Relaxed crystal structures

MgAgSn (F-43m), relaxed in r2SCAN:
{"group": "F-43m", "cell": {"a": 6.478}, "sites": [["Mg", "4a", 0, 0, 0], ["Ag", "4c", 0.25, 0.25, 0.25], ["Sn", "4b", 0.5, 0.5, 0.5]]}

MgAgPb (F-43m), relaxed in r2SCAN:
{"group": "F-43m", "cell": {"a": 6.63}, "sites": [["Mg", "4a", 0, 0, 0], ["Ag", "4c", 0.25, 0.25, 0.25], ["Pb", "4b", 0.5, 0.5, 0.5]]}

MgAuPb (F-43m), relaxed in r2SCAN:
{"group": "F-43m", "cell": {"a": 6.607}, "sites": [["Mg", "4a", 0, 0, 0], ["Au", "4c", 0.25, 0.25, 0.25], ["Pb", "4b", 0.5, 0.5, 0.5]]}

MgCdSn (F-43m), relaxed in r2SCAN:
{"group": "F-43m", "cell": {"a": 6.712}, "sites": [["Mg", "4a", 0, 0, 0], ["Cd", "4c", 0.25, 0.25, 0.25], ["Sn", "4b", 0.5, 0.5, 0.5]]}

MgAgAl (Cmcm), relaxed in r2SCAN:
{"group": "Cmcm", "cell": {"a": 5.345, "b": 9.125, "c": 8.859}, "sites": [["Mg", "8f", 0, 0.3284, 0.0622], ["Ag", "4a", 0, 0, 0], ["Ag", "4c", 0, 0.8088, 0.25], ["Al", "8g", 0.2522, 0.0659, 0.25]]}

ThMgAl (Imma), relaxed in r2SCAN:
{"group": "Imma", "cell": {"a": 5.788, "b": 5.897, "c": 8.308}, "sites": [["Th", "4e", 0, 0.25, 0.3741], ["Al", "4a", 0, 0, 0], ["Mg", "4d", 0.25, 0.25, 0.75]]}

CaMgAl (Imma), no spin, relaxed in r2SCAN:
{"group": "Imma", "cell": {"a": 5.909, "b": 5.945, "c": 8.302}, "sites": [["Ca", "4e", 0, 0.25, 0.37], ["Al", "4a", 0, 0, 0], ["Mg", "4d", 0.25, 0.25, 0.75]]}

MgAuAl (F-43m), relaxed in r2SCAN:
{"group": "F-43m", "cell": {"a": 6.189}, "sites": [["Mg", "4a", 0, 0, 0], ["Au", "4c", 0.25, 0.25, 0.25], ["Al", "4b", 0.5, 0.5, 0.5]]}

MgAuGa (F-43m), relaxed in r2SCAN:
{"group": "F-43m", "cell": {"a": 6.196}, "sites": [["Mg", "4a", 0, 0, 0], ["Au", "4c", 0.25, 0.25, 0.25], ["Ga", "4b", 0.5, 0.5, 0.5]]}

MgAgIn (F-43m), relaxed in r2SCAN:
{"group": "F-43m", "cell": {"a": 6.495}, "sites": [["Mg", "4a", 0, 0, 0], ["Ag", "4c", 0.25, 0.25, 0.25], ["In", "4b", 0.5, 0.5, 0.5]]}

MgPtAl (F-43m), relaxed in r2SCAN:
{"group": "F-43m", "cell": {"a": 6.051}, "sites": [["Mg", "4a", 0, 0, 0], ["Pt", "4c", 0.25, 0.25, 0.25], ["Al", "4b", 0.5, 0.5, 0.5]]}

ThMgAl (P-62m), relaxed in r2SCAN:
{"group": "P-62m", "cell": {"a": 7.545, "c": 4.568}, "sites": [["Th", "3f", 0.5808, 0, 0], ["Mg", "3g", 0.2396, 0, 0.5], ["Al", "2d", "1/3", "2/3", 0.5], ["Al", "1a", 0, 0, 0]]}

ThMgIn (P-62m), relaxed in r2SCAN:
{"group": "P-62m", "cell": {"a": 7.752, "c": 4.69}, "sites": [["Th", "3f", 0.5826, 0, 0], ["Mg", "3g", 0.2405, 0, 0.5], ["In", "2d", "1/3", "2/3", 0.5], ["In", "1a", 0, 0, 0]]}

MgAuIn (R-3m), relaxed in r2SCAN:
{"group": "R-3m", "cell": {"a": 4.607, "c": 22.033}, "sites": [["Mg", "6c", 0, 0, 0.1247], ["Au", "6c", 0, 0, 0.2489], ["In", "6c", 0, 0, 0.3788]]}

MgAgSn (R-3m), relaxed in r2SCAN:
{"group": "R-3m", "cell": {"a": 4.699, "c": 21.913}, "sites": [["Mg", "6c", 0, 0, 0.1242], ["Ag", "6c", 0, 0, 0.2521], ["Sn", "6c", 0, 0, 0.3856]]}

MgAuIn (P42/mmc), relaxed in r2SCAN:
{"group": "P4_2/mmc", "cell": {"a": 4.563, "c": 19.376}, "sites": [["Au", "2c", 0, 0.5, 0], ["Au", "4i", 0, 0.5, 0.3333], ["Mg", "4g", 0, 0, 0.0849], ["In", "2e", 0, 0, 0.25], ["In", "4h", 0.5, 0.5, 0.0833], ["Mg", "2f", 0.5, 0.5, 0.25]]}

MgAuIn (Pnma), relaxed in r2SCAN:
{"group": "Pnma", "cell": {"a": 6.737, "b": 4.206, "c": 8.736}, "sites": [["Mg", "4c", 0.0377, 0.25, 0.1755], ["In", "4c", 0.1613, 0.25, 0.5507], ["Au", "4c", 0.247, 0.25, 0.8544]]}
